Relaxed structures from a DFT study of a neutral S atom on P's site in clean InP(001)-2×4 with mixed dimers

They can include metastable forms and reference structures, such as a clean host or a free molecule. Learned potentials proposed many of the starting structures, and made any amorphous part.

A slab (H24In82P81S, net moment 1 μB), relaxed in r2SCAN+rVV10 with the first 56 atoms held:
188
Lattice="16.6476 0 0 0 16.6476 0 0 0 27.5" pbc="T T F"
H 0.994 0 6
H 3.168 0 6
H 7.33 0 6
H 9.317 0 6
H 11.492 0 6
H 15.654 0 6
H 3.168 4.162 6
H 5.155 4.162 6
H 7.33 4.162 6
H 11.492 4.162 6
H 13.479 4.162 6
H 15.654 4.162 6
H 0.994 8.324 6
H 3.168 8.324 6
H 7.33 8.324 6
H 9.317 8.324 6
H 11.492 8.324 6
H 15.654 8.324 6
H 3.168 12.486 6
H 5.155 12.486 6
H 7.33 12.486 6
H 11.492 12.486 6
H 13.479 12.486 6
H 15.654 12.486 6
P 2.081 0 6.929
P 6.243 0 6.929
P 10.405 0 6.929
P 14.567 0 6.929
P 2.081 4.162 6.929
P 6.243 4.162 6.929
P 10.405 4.162 6.929
P 14.567 4.162 6.929
P 2.081 8.324 6.929
P 6.243 8.324 6.929
P 10.405 8.324 6.929
P 14.567 8.324 6.929
P 2.081 12.486 6.929
P 6.243 12.486 6.929
P 10.405 12.486 6.929
P 14.567 12.486 6.929
In 2.081 2.081 8.4
In 6.243 2.081 8.4
In 10.405 2.081 8.4
In 14.567 2.081 8.4
In 2.081 6.243 8.4
In 6.243 6.243 8.4
In 10.405 6.243 8.4
In 14.567 6.243 8.4
In 2.081 10.405 8.4
In 6.243 10.405 8.4
In 10.405 10.405 8.4
In 14.567 10.405 8.4
In 2.081 14.567 8.4
In 6.243 14.567 8.4
In 10.405 14.567 8.4
In 14.567 14.567 8.4
P 4.175 2.043 9.874
P 12.514 2.044 9.876
P 0.02 2.104 9.871
P 8.344 2.11 9.87
P 0.021 6.217 9.868
P 8.344 6.214 9.868
P 4.176 6.28 9.877
P 12.512 6.28 9.878
P 0.02 10.43 9.871
P 4.174 10.369 9.875
P 8.344 10.435 9.87
P 12.514 10.37 9.877
P 0.02 14.539 9.867
P 8.344 14.538 9.868
P 4.177 14.603 9.876
P 12.512 14.603 9.878
In 4.183 4.16 11.307
In 12.556 4.159 11.31
In 0.043 8.322 11.321
In 8.371 8.323 11.313
In 4.182 12.485 11.311
In 12.557 12.486 11.314
In 0.043 16.642 11.321
In 8.371 16.646 11.314
In 4.233 0 11.396
In 12.604 0.001 11.396
In 0.092 4.162 11.358
In 8.42 4.164 11.368
In 4.23 8.327 11.396
In 12.606 8.327 11.396
In 0.092 12.487 11.361
In 8.421 12.489 11.369
P 6.321 0.005 12.832
P 10.467 0.004 12.789
P 2.138 4.164 12.841
P 6.283 4.156 12.761
P 10.505 4.157 12.809
P 14.647 4.167 12.803
P 2.109 8.319 12.834
P 6.319 8.331 12.83
P 10.468 8.33 12.786
P 2.138 12.49 12.846
P 6.284 12.485 12.762
P 10.504 12.488 12.81
P 14.648 12.493 12.807
P 2.111 16.635 12.831
P 14.676 8.318 12.88
P 14.674 16.635 12.879
In 6.287 6.219 14.247
In 2.096 2.078 14.3
In 6.322 2.105 14.271
In 10.463 2.079 14.272
In 14.684 2.106 14.302
In 2.09 6.236 14.323
In 10.503 6.246 14.253
In 14.675 6.213 14.333
In 2.085 10.409 14.31
In 6.316 10.432 14.267
In 10.47 10.407 14.268
In 14.685 10.434 14.312
In 6.294 14.544 14.256
In 14.675 14.535 14.344
In 2.093 14.559 14.333
In 10.501 14.573 14.265
P 4.212 2.098 15.709
P 8.391 2.122 15.75
P 12.571 2.101 15.71
P 4.205 6.21 15.731
P 8.392 6.217 15.66
P 4.209 10.434 15.711
P 12.569 10.433 15.713
P 8.391 10.454 15.736
P 4.212 14.541 15.738
P 8.393 14.546 15.678
P 12.57 6.233 15.753
P 12.569 14.523 15.761
P 0.07 2.087 15.863
P 0.064 6.223 15.898
P 0.064 10.423 15.879
P 0.067 14.551 15.907
In 4.195 0.012 17.141
In 12.603 0.009 17.137
In 4.178 8.335 17.118
In 8.409 8.306 17.094
In 8.39 16.624 17.13
In 4.243 4.137 17.225
In 12.528 4.145 17.221
In 8.398 4.219 17.226
In 12.606 8.365 17.164
In 4.245 12.473 17.233
In 8.422 12.533 17.234
In 12.534 12.44 17.275
In 0.066 0.014 17.379
In 0.073 4.136 17.407
In 0.025 8.331 17.372
In 0.037 12.476 17.437
P 6.303 8.216 18.509
P 10.476 8.263 18.538
P 10.492 16.587 18.55
P 6.296 16.571 18.561
P 6.341 4.205 18.723
P 10.442 4.215 18.733
P 6.357 12.56 18.725
P 2.209 0.055 18.842
P 14.584 0.068 18.846
P 2.185 8.377 18.817
P 14.575 8.437 18.849
P 10.435 12.525 18.757
P 2.212 4.085 18.885
P 14.574 4.079 18.869
P 2.209 12.443 18.885
P 14.559 12.398 18.897
In 3.191 6.253 19.804
In 13.652 6.272 19.77
In 3.249 14.587 19.843
In 13.592 14.568 19.811
In 6.372 10.317 19.914
In 3.47 2.047 20.027
In 6.492 2.005 20.036
In 10.302 2.014 20.036
In 13.318 2.053 20.027
In 3.391 10.384 19.994
In 10.643 10.316 20.075
In 5.987 6.285 20.283
In 10.866 6.307 20.254
In 6.063 14.621 20.348
In 10.784 14.613 20.297
In 13.664 10.393 20.508
In 8.431 7.296 21.255
S 8.378 9.864 21.409
In 8.443 15.77 21.352
P 8.397 1.661 21.705

A slab (H24In82P81S, net moment 1 μB), relaxed in r2SCAN+rVV10 with the first 56 atoms held:
188
Lattice="16.6476 0 0 0 16.6476 0 0 0 27.5" pbc="T T F"
H 0.994 0 6
H 3.168 0 6
H 7.33 0 6
H 9.317 0 6
H 11.492 0 6
H 15.654 0 6
H 3.168 4.162 6
H 5.155 4.162 6
H 7.33 4.162 6
H 11.492 4.162 6
H 13.479 4.162 6
H 15.654 4.162 6
H 0.994 8.324 6
H 3.168 8.324 6
H 7.33 8.324 6
H 9.317 8.324 6
H 11.492 8.324 6
H 15.654 8.324 6
H 3.168 12.486 6
H 5.155 12.486 6
H 7.33 12.486 6
H 11.492 12.486 6
H 13.479 12.486 6
H 15.654 12.486 6
P 2.081 0 6.929
P 6.243 0 6.929
P 10.405 0 6.929
P 14.567 0 6.929
P 2.081 4.162 6.929
P 6.243 4.162 6.929
P 10.405 4.162 6.929
P 14.567 4.162 6.929
P 2.081 8.324 6.929
P 6.243 8.324 6.929
P 10.405 8.324 6.929
P 14.567 8.324 6.929
P 2.081 12.486 6.929
P 6.243 12.486 6.929
P 10.405 12.486 6.929
P 14.567 12.486 6.929
In 2.081 2.081 8.4
In 6.243 2.081 8.4
In 10.405 2.081 8.4
In 14.567 2.081 8.4
In 2.081 6.243 8.4
In 6.243 6.243 8.4
In 10.405 6.243 8.4
In 14.567 6.243 8.4
In 2.081 10.405 8.4
In 6.243 10.405 8.4
In 10.405 10.405 8.4
In 14.567 10.405 8.4
In 2.081 14.567 8.4
In 6.243 14.567 8.4
In 10.405 14.567 8.4
In 14.567 14.567 8.4
P 4.174 2.043 9.875
P 12.514 2.045 9.877
P 0.021 2.106 9.872
P 8.344 2.11 9.869
P 0.021 6.217 9.868
P 8.344 6.213 9.867
P 4.176 6.28 9.877
P 12.512 6.281 9.879
P 0.021 10.428 9.872
P 4.174 10.37 9.875
P 8.344 10.436 9.868
P 12.514 10.37 9.877
P 0.02 14.537 9.868
P 8.344 14.538 9.866
P 4.176 14.603 9.876
P 12.513 14.601 9.878
In 4.18 4.16 11.309
In 12.558 4.162 11.311
In 0.046 8.321 11.323
In 8.372 8.323 11.308
In 4.179 12.485 11.312
In 12.559 12.484 11.315
In 0.045 16.642 11.318
In 8.369 16.645 11.313
In 4.229 0 11.398
In 12.606 0 11.395
In 0.095 4.165 11.361
In 8.419 4.163 11.366
In 4.225 8.326 11.394
In 12.607 8.327 11.397
In 0.095 12.484 11.364
In 8.418 12.489 11.367
P 6.319 0.001 12.829
P 10.467 0.003 12.783
P 6.283 4.155 12.759
P 10.503 4.158 12.807
P 14.649 4.169 12.804
P 2.109 8.317 12.839
P 6.32 8.33 12.823
P 10.466 8.332 12.786
P 6.283 12.49 12.76
P 10.502 12.487 12.808
P 14.65 12.487 12.809
P 2.108 16.633 12.833
P 2.14 4.169 12.85
P 14.677 8.319 12.88
P 2.138 12.489 12.852
P 14.677 16.637 12.875
In 6.283 6.221 14.238
In 10.497 6.247 14.249
In 2.087 2.077 14.3
In 6.316 2.102 14.266
In 10.464 2.076 14.268
In 14.684 2.106 14.301
In 2.097 6.239 14.339
In 14.686 6.215 14.333
In 2.087 10.407 14.316
In 6.314 10.433 14.254
In 10.466 10.409 14.268
In 14.692 10.43 14.318
In 6.281 14.546 14.263
In 14.69 14.535 14.336
In 2.098 14.56 14.344
In 10.491 14.573 14.259
P 4.206 2.092 15.699
P 8.39 2.118 15.736
P 12.571 2.098 15.707
P 4.223 6.218 15.748
P 8.382 6.21 15.663
P 12.569 6.219 15.741
P 4.22 10.444 15.707
P 12.567 10.425 15.715
P 8.381 10.475 15.736
P 8.388 14.545 15.675
P 12.573 14.541 15.738
P 4.21 14.521 15.75
P 0.062 2.091 15.868
P 0.066 6.227 15.91
P 0.067 10.42 15.889
P 0.067 14.547 15.914
In 8.451 8.317 17.049
In 4.19 0.003 17.132
In 12.601 0.011 17.141
In 12.592 8.338 17.145
In 4.117 8.361 17.107
In 8.386 16.625 17.124
In 4.235 4.124 17.217
In 12.53 4.137 17.224
In 8.399 4.2 17.223
In 12.535 12.468 17.232
In 4.234 12.451 17.277
In 8.377 12.551 17.257
In 0.059 0.015 17.381
In 0.063 4.138 17.419
In 0.072 8.333 17.395
In 0.091 12.473 17.454
S 6.307 8.3 18.45
P 10.488 16.576 18.544
P 10.47 8.26 18.561
P 6.292 16.587 18.55
P 6.336 4.214 18.698
P 10.44 4.202 18.725
P 6.335 12.505 18.739
P 10.443 12.549 18.729
P 2.203 0.058 18.834
P 2.225 8.415 18.843
P 14.576 0.056 18.852
P 2.211 4.08 18.883
P 14.559 4.095 18.883
P 14.572 8.39 18.851
P 2.226 12.393 18.909
P 14.562 12.423 18.886
In 3.204 6.26 19.759
In 13.551 6.257 19.816
In 3.202 14.564 19.818
In 13.54 14.574 19.834
In 3.465 2.039 20.017
In 6.478 2.019 20.034
In 10.295 2 20.034
In 13.312 2.053 20.021
In 10.25 10.357 20.031
In 13.302 10.393 20.043
In 6.21 10.36 20.201
In 6.022 6.288 20.275
In 10.741 6.267 20.309
In 6.014 14.599 20.289
In 10.727 14.62 20.324
In 3.184 10.371 20.457
In 8.396 7.471 21.283
In 8.354 15.764 21.343
P 8.326 9.971 21.649
P 8.384 1.658 21.698

A slab (H24In82P81S, net moment 1 μB), relaxed in r2SCAN+rVV10 with the first 56 atoms held:
188
Lattice="16.6476 0 0 0 16.6476 0 0 0 27.5" pbc="T T F"
H 0.994 0 6
H 3.168 0 6
H 7.33 0 6
H 9.317 0 6
H 11.492 0 6
H 15.654 0 6
H 3.168 4.162 6
H 5.155 4.162 6
H 7.33 4.162 6
H 11.492 4.162 6
H 13.479 4.162 6
H 15.654 4.162 6
H 0.994 8.324 6
H 3.168 8.324 6
H 7.33 8.324 6
H 9.317 8.324 6
H 11.492 8.324 6
H 15.654 8.324 6
H 3.168 12.486 6
H 5.155 12.486 6
H 7.33 12.486 6
H 11.492 12.486 6
H 13.479 12.486 6
H 15.654 12.486 6
P 2.081 0 6.929
P 6.243 0 6.929
P 10.405 0 6.929
P 14.567 0 6.929
P 2.081 4.162 6.929
P 6.243 4.162 6.929
P 10.405 4.162 6.929
P 14.567 4.162 6.929
P 2.081 8.324 6.929
P 6.243 8.324 6.929
P 10.405 8.324 6.929
P 14.567 8.324 6.929
P 2.081 12.486 6.929
P 6.243 12.486 6.929
P 10.405 12.486 6.929
P 14.567 12.486 6.929
In 2.081 2.081 8.4
In 6.243 2.081 8.4
In 10.405 2.081 8.4
In 14.567 2.081 8.4
In 2.081 6.243 8.4
In 6.243 6.243 8.4
In 10.405 6.243 8.4
In 14.567 6.243 8.4
In 2.081 10.405 8.4
In 6.243 10.405 8.4
In 10.405 10.405 8.4
In 14.567 10.405 8.4
In 2.081 14.567 8.4
In 6.243 14.567 8.4
In 10.405 14.567 8.4
In 14.567 14.567 8.4
P 4.174 2.042 9.875
P 12.514 2.045 9.878
P 0.021 2.105 9.872
P 8.344 2.11 9.869
P 0.021 6.215 9.868
P 8.344 6.216 9.867
P 4.176 6.279 9.877
P 12.512 6.278 9.879
P 0.021 10.428 9.872
P 4.174 10.37 9.875
P 8.344 10.436 9.869
P 12.514 10.369 9.877
P 0.02 14.541 9.867
P 8.344 14.537 9.866
P 4.176 14.603 9.876
P 12.512 14.604 9.878
In 4.178 4.159 11.308
In 12.558 4.16 11.315
In 0.044 8.319 11.321
In 8.37 8.325 11.31
In 4.181 12.486 11.313
In 12.557 12.486 11.313
In 0.046 16.644 11.323
In 8.369 16.645 11.31
In 4.228 -0.001 11.397
In 12.606 0.002 11.398
In 0.096 4.162 11.361
In 8.423 4.164 11.364
In 4.229 8.327 11.394
In 12.604 8.325 11.395
In 0.093 12.488 11.359
In 8.419 12.489 11.369
P 10.465 0.004 12.786
P 6.284 4.16 12.754
P 10.502 4.159 12.811
P 14.651 4.164 12.806
P 2.11 8.314 12.836
P 6.319 8.335 12.827
P 10.465 8.331 12.787
P 2.136 12.495 12.846
P 6.283 12.487 12.762
P 10.504 12.485 12.809
P 14.649 12.493 12.804
P 2.109 16.635 12.838
P 6.32 16.645 12.826
P 2.139 4.163 12.851
P 14.674 8.316 12.878
P 14.677 16.639 12.88
In 6.318 2.103 14.25
In 6.283 6.223 14.238
In 2.088 2.076 14.312
In 10.466 2.076 14.27
In 14.696 2.105 14.312
In 2.097 6.236 14.334
In 10.495 6.249 14.253
In 14.685 6.211 14.332
In 2.086 10.409 14.302
In 6.317 10.436 14.267
In 10.462 10.407 14.271
In 14.682 10.433 14.305
In 6.282 14.543 14.264
In 14.688 14.536 14.339
In 2.096 14.56 14.346
In 10.49 14.571 14.26
P 4.224 2.079 15.7
P 8.38 2.101 15.737
P 12.572 2.099 15.707
P 4.221 6.22 15.743
P 8.38 6.237 15.667
P 12.571 6.217 15.742
P 4.206 10.44 15.699
P 12.568 10.432 15.712
P 8.388 10.455 15.741
P 8.388 14.548 15.676
P 12.571 14.542 15.741
P 4.21 14.555 15.749
P 0.069 2.081 15.885
P 0.068 6.223 15.907
P 0.061 10.417 15.871
P 0.065 14.551 15.917
In 12.612 0.015 17.144
In 8.392 8.317 17.122
In 12.602 8.343 17.136
In 4.19 8.358 17.125
In 8.378 16.617 17.149
In 4.192 0.022 17.183
In 4.164 4.114 17.185
In 12.526 4.135 17.225
In 8.44 4.203 17.168
In 4.237 12.475 17.229
In 8.388 12.542 17.236
In 12.521 12.471 17.237
In 0.087 0.004 17.416
In 0.081 4.141 17.428
In 0.058 8.338 17.374
In 0.06 12.464 17.43
P 6.291 8.258 18.535
P 10.49 8.258 18.542
P 10.496 16.578 18.54
S 6.338 4.187 18.639
P 6.299 16.599 18.569
P 10.423 4.199 18.73
P 6.332 12.535 18.73
P 10.431 12.539 18.743
P 2.205 8.404 18.83
P 14.579 8.387 18.85
P 2.223 0.099 18.857
P 14.578 0.056 18.857
P 2.237 4.058 18.887
P 14.562 4.083 18.876
P 2.209 12.425 18.889
P 14.552 12.43 18.891
In 3.196 6.244 19.733
In 13.569 6.244 19.801
In 3.201 14.601 19.816
In 13.523 14.586 19.844
In 10.248 1.993 20.032
In 13.3 2.046 20.042
In 6.48 10.333 20.03
In 10.296 10.331 20.038
In 3.463 10.401 20.025
In 13.313 10.39 20.023
In 6.223 1.958 20.204
In 5.989 6.314 20.305
In 10.768 6.279 20.286
In 6.009 14.614 20.312
In 10.7 14.629 20.326
In 3.195 2.058 20.469
In 8.413 7.408 21.3
In 8.339 15.811 21.354
P 8.349 1.699 21.689
P 8.38 9.938 21.695

A slab (H24In82P81S, net moment 1 μB), relaxed in r2SCAN+rVV10 with the first 56 atoms held:
188
Lattice="16.6476 0 0 0 16.6476 0 0 0 27.5" pbc="T T F"
H 0.994 0 6
H 3.168 0 6
H 7.33 0 6
H 9.317 0 6
H 11.492 0 6
H 15.654 0 6
H 3.168 4.162 6
H 5.155 4.162 6
H 7.33 4.162 6
H 11.492 4.162 6
H 13.479 4.162 6
H 15.654 4.162 6
H 0.994 8.324 6
H 3.168 8.324 6
H 7.33 8.324 6
H 9.317 8.324 6
H 11.492 8.324 6
H 15.654 8.324 6
H 3.168 12.486 6
H 5.155 12.486 6
H 7.33 12.486 6
H 11.492 12.486 6
H 13.479 12.486 6
H 15.654 12.486 6
P 2.081 0 6.929
P 6.243 0 6.929
P 10.405 0 6.929
P 14.567 0 6.929
P 2.081 4.162 6.929
P 6.243 4.162 6.929
P 10.405 4.162 6.929
P 14.567 4.162 6.929
P 2.081 8.324 6.929
P 6.243 8.324 6.929
P 10.405 8.324 6.929
P 14.567 8.324 6.929
P 2.081 12.486 6.929
P 6.243 12.486 6.929
P 10.405 12.486 6.929
P 14.567 12.486 6.929
In 2.081 2.081 8.4
In 6.243 2.081 8.4
In 10.405 2.081 8.4
In 14.567 2.081 8.4
In 2.081 6.243 8.4
In 6.243 6.243 8.4
In 10.405 6.243 8.4
In 14.567 6.243 8.4
In 2.081 10.405 8.4
In 6.243 10.405 8.4
In 10.405 10.405 8.4
In 14.567 10.405 8.4
In 2.081 14.567 8.4
In 6.243 14.567 8.4
In 10.405 14.567 8.4
In 14.567 14.567 8.4
P 4.175 2.043 9.875
P 12.513 2.046 9.877
P 0.021 2.104 9.869
P 8.344 2.109 9.869
P 0.02 6.214 9.867
P 8.344 6.213 9.868
P 4.177 6.278 9.877
P 12.512 6.278 9.879
P 0.02 10.43 9.869
P 4.175 10.369 9.875
P 8.344 10.435 9.87
P 12.514 10.367 9.878
P 0.02 14.543 9.867
P 8.344 14.54 9.869
P 4.177 14.606 9.877
P 12.511 14.603 9.879
In 0.047 -0.001 11.323
In 8.365 0 11.317
In 4.185 4.159 11.311
In 12.555 4.16 11.315
In 0.041 8.32 11.314
In 8.372 8.323 11.311
In 4.184 12.487 11.307
In 12.551 12.484 11.312
In 4.232 0.003 11.4
In 12.6 0.003 11.397
In 0.096 4.159 11.359
In 8.422 4.162 11.368
In 4.236 8.324 11.393
In 12.603 8.323 11.398
In 0.092 12.488 11.357
In 8.421 12.489 11.368
P 2.112 -0.001 12.837
P 6.318 0.01 12.839
P 10.462 0.006 12.79
P 2.139 4.159 12.845
P 6.287 4.15 12.761
P 10.502 4.158 12.814
P 14.651 4.163 12.802
P 2.109 8.313 12.823
P 6.323 8.33 12.83
P 10.466 8.328 12.791
P 2.138 12.496 12.84
P 6.285 12.489 12.761
P 10.501 12.48 12.816
P 14.646 12.492 12.8
P 14.677 8.312 12.877
P 14.674 16.644 12.874
In 6.298 6.213 14.243
In 2.106 2.083 14.325
In 6.308 2.108 14.289
In 10.455 2.079 14.279
In 14.689 2.108 14.311
In 2.092 6.235 14.318
In 10.495 6.246 14.262
In 14.691 6.205 14.332
In 2.097 10.405 14.286
In 6.326 10.437 14.262
In 10.461 10.399 14.28
In 14.677 10.432 14.297
In 6.282 14.547 14.258
In 14.677 14.541 14.325
In 2.092 14.566 14.33
In 10.483 14.571 14.26
P 4.212 2.135 15.739
P 12.569 2.1 15.707
P 4.211 6.198 15.715
P 8.389 6.214 15.679
P 12.58 6.213 15.74
P 4.21 10.439 15.696
P 12.572 10.42 15.718
P 4.203 14.547 15.742
P 8.381 14.547 15.684
P 12.566 14.546 15.736
P 8.385 2.125 15.756
P 8.385 10.441 15.755
P 0.068 2.095 15.876
P 0.078 6.192 15.908
P 0.071 10.436 15.852
P 0.058 14.559 15.895
In 4.189 0.028 17.14
In 12.597 0.017 17.143
In 4.277 8.32 17.062
In 8.394 8.29 17.129
In 12.613 8.327 17.146
In 8.377 16.629 17.137
In 12.536 4.135 17.231
In 4.217 12.469 17.226
In 8.387 12.537 17.236
In 12.519 12.472 17.223
In 4.226 4.185 17.289
In 8.383 4.213 17.253
In 0.022 8.336 17.298
In 0.056 0.016 17.381
In 0.058 12.483 17.412
In 0.106 4.114 17.471
P 10.5 8.235 18.549
P 10.485 16.577 18.549
P 6.287 8.237 18.579
P 6.284 16.576 18.563
P 10.448 4.209 18.732
S 2.251 8.364 18.663
P 6.313 12.543 18.734
P 10.436 12.528 18.733
P 2.195 0.065 18.836
P 6.335 4.231 18.751
P 14.572 0.058 18.852
P 14.567 4.084 18.881
P 2.233 4.175 18.921
P 14.613 8.362 18.854
P 2.191 12.422 18.878
P 14.558 12.436 18.872
In 13.554 6.232 19.85
In 3.209 14.585 19.819
In 13.532 14.585 19.834
In 6.425 2.017 20.049
In 10.278 2.008 20.035
In 3.419 2.098 19.996
In 13.306 2.058 20.031
In 6.635 10.34 19.966
In 10.36 10.315 20.034
In 3.467 10.391 20.041
In 13.351 10.38 19.981
In 5.924 6.284 20.349
In 10.726 6.275 20.336
In 6.016 14.619 20.333
In 10.717 14.609 20.31
In 2.935 6.288 20.407
In 8.336 7.411 21.335
In 8.373 15.778 21.354
P 8.364 1.662 21.697
P 8.446 9.962 21.696

A slab (H24In82P81S, net moment 1 μB), relaxed in r2SCAN+rVV10 with the first 56 atoms held:
188
Lattice="16.6476 0 0 0 16.6476 0 0 0 27.5" pbc="T T F"
H 0.994 0 6
H 3.168 0 6
H 7.33 0 6
H 9.317 0 6
H 11.492 0 6
H 15.654 0 6
H 3.168 4.162 6
H 5.155 4.162 6
H 7.33 4.162 6
H 11.492 4.162 6
H 13.479 4.162 6
H 15.654 4.162 6
H 0.994 8.324 6
H 3.168 8.324 6
H 7.33 8.324 6
H 9.317 8.324 6
H 11.492 8.324 6
H 15.654 8.324 6
H 3.168 12.486 6
H 5.155 12.486 6
H 7.33 12.486 6
H 11.492 12.486 6
H 13.479 12.486 6
H 15.654 12.486 6
P 2.081 0 6.929
P 6.243 0 6.929
P 10.405 0 6.929
P 14.567 0 6.929
P 2.081 4.162 6.929
P 6.243 4.162 6.929
P 10.405 4.162 6.929
P 14.567 4.162 6.929
P 2.081 8.324 6.929
P 6.243 8.324 6.929
P 10.405 8.324 6.929
P 14.567 8.324 6.929
P 2.081 12.486 6.929
P 6.243 12.486 6.929
P 10.405 12.486 6.929
P 14.567 12.486 6.929
In 2.081 2.081 8.4
In 6.243 2.081 8.4
In 10.405 2.081 8.4
In 14.567 2.081 8.4
In 2.081 6.243 8.4
In 6.243 6.243 8.4
In 10.405 6.243 8.4
In 14.567 6.243 8.4
In 2.081 10.405 8.4
In 6.243 10.405 8.4
In 10.405 10.405 8.4
In 14.567 10.405 8.4
In 2.081 14.567 8.4
In 6.243 14.567 8.4
In 10.405 14.567 8.4
In 14.567 14.567 8.4
P 4.175 2.04 9.875
P 12.513 2.044 9.876
P 0.021 2.101 9.87
P 8.344 2.109 9.87
P 0.02 6.215 9.866
P 8.344 6.215 9.869
P 4.177 6.279 9.877
P 12.512 6.281 9.879
P 0.02 10.431 9.87
P 4.175 10.37 9.875
P 8.344 10.436 9.87
P 12.514 10.371 9.877
P 0.02 14.54 9.866
P 8.344 14.539 9.868
P 4.177 14.603 9.877
P 12.512 14.602 9.879
In 8.366 -0.002 11.316
In 4.185 4.158 11.306
In 12.55 4.161 11.309
In 0.041 8.321 11.315
In 8.37 8.325 11.313
In 4.184 12.486 11.313
In 12.556 12.485 11.316
In 0.046 16.641 11.323
In 4.232 -0.001 11.4
In 12.602 0 11.397
In 0.093 4.16 11.356
In 8.422 4.163 11.367
In 4.236 8.327 11.393
In 12.603 8.329 11.397
In 0.095 12.488 11.36
In 8.421 12.49 11.369
P 6.319 0.001 12.838
P 10.464 0.008 12.789
P 2.139 4.158 12.839
P 6.285 4.152 12.76
P 10.502 4.164 12.813
P 14.645 4.161 12.796
P 2.109 8.317 12.824
P 6.321 8.333 12.833
P 10.466 8.334 12.789
P 2.138 12.495 12.845
P 6.286 12.491 12.763
P 10.504 12.486 12.813
P 14.652 12.49 12.805
P 2.111 16.63 12.836
P 14.677 8.32 12.877
P 14.675 16.636 12.876
In 6.298 6.214 14.243
In 2.091 2.075 14.303
In 6.314 2.103 14.274
In 10.454 2.082 14.274
In 14.678 2.104 14.302
In 2.099 6.236 14.309
In 14.671 6.208 14.317
In 10.489 6.254 14.26
In 2.091 10.406 14.296
In 6.326 10.441 14.267
In 10.462 10.407 14.279
In 14.692 10.435 14.312
In 6.282 14.543 14.273
In 14.689 14.535 14.338
In 2.106 14.558 14.349
In 10.486 14.575 14.261
P 4.204 2.091 15.711
P 12.564 2.102 15.71
P 4.209 6.203 15.722
P 8.387 6.235 15.68
P 12.571 6.226 15.744
P 12.575 10.431 15.714
P 4.207 10.451 15.695
P 8.389 14.545 15.685
P 12.571 14.544 15.737
P 8.384 2.128 15.752
P 8.39 10.459 15.752
P 4.212 14.509 15.764
P 0.06 2.083 15.864
P 0.067 6.195 15.877
P 0.079 10.439 15.88
P 0.069 14.544 15.911
In 12.597 0.014 17.142
In 4.295 8.349 17.059
In 8.379 8.321 17.134
In 12.608 8.347 17.149
In 4.186 16.644 17.139
In 8.382 16.628 17.13
In 4.223 4.133 17.22
In 12.519 4.143 17.224
In 8.382 4.224 17.23
In 12.536 12.472 17.233
In 0.006 8.315 17.295
In 4.236 12.434 17.296
In 8.378 12.54 17.258
In 0.059 0.009 17.381
In 0.056 4.124 17.418
In 0.107 12.486 17.469
P 10.49 8.274 18.55
P 10.486 16.581 18.548
P 6.291 8.302 18.578
P 6.287 16.589 18.558
P 6.315 4.218 18.725
P 10.431 4.213 18.731
S 2.245 8.324 18.664
P 10.448 12.542 18.735
P 2.197 0.047 18.839
P 14.574 0.056 18.85
P 6.339 12.519 18.757
P 2.198 4.098 18.881
P 14.556 4.089 18.876
P 14.607 8.387 18.857
P 2.229 12.356 18.928
P 14.569 12.434 18.88
In 3.285 6.223 19.843
In 13.564 6.253 19.813
In 3.198 14.546 19.816
In 13.538 14.578 19.838
In 3.448 2.041 20.021
In 6.474 2.018 20.04
In 10.29 2.007 20.036
In 13.309 2.05 20.02
In 10.281 10.349 20.047
In 13.332 10.404 20.046
In 6.337 10.351 20.163
In 6.145 6.315 20.29
In 10.751 6.294 20.289
In 6.01 14.608 20.302
In 10.721 14.618 20.322
In 3.202 10.331 20.553
In 8.46 7.506 21.39
In 8.354 15.767 21.35
P 8.383 1.661 21.703
P 8.394 10.016 21.718
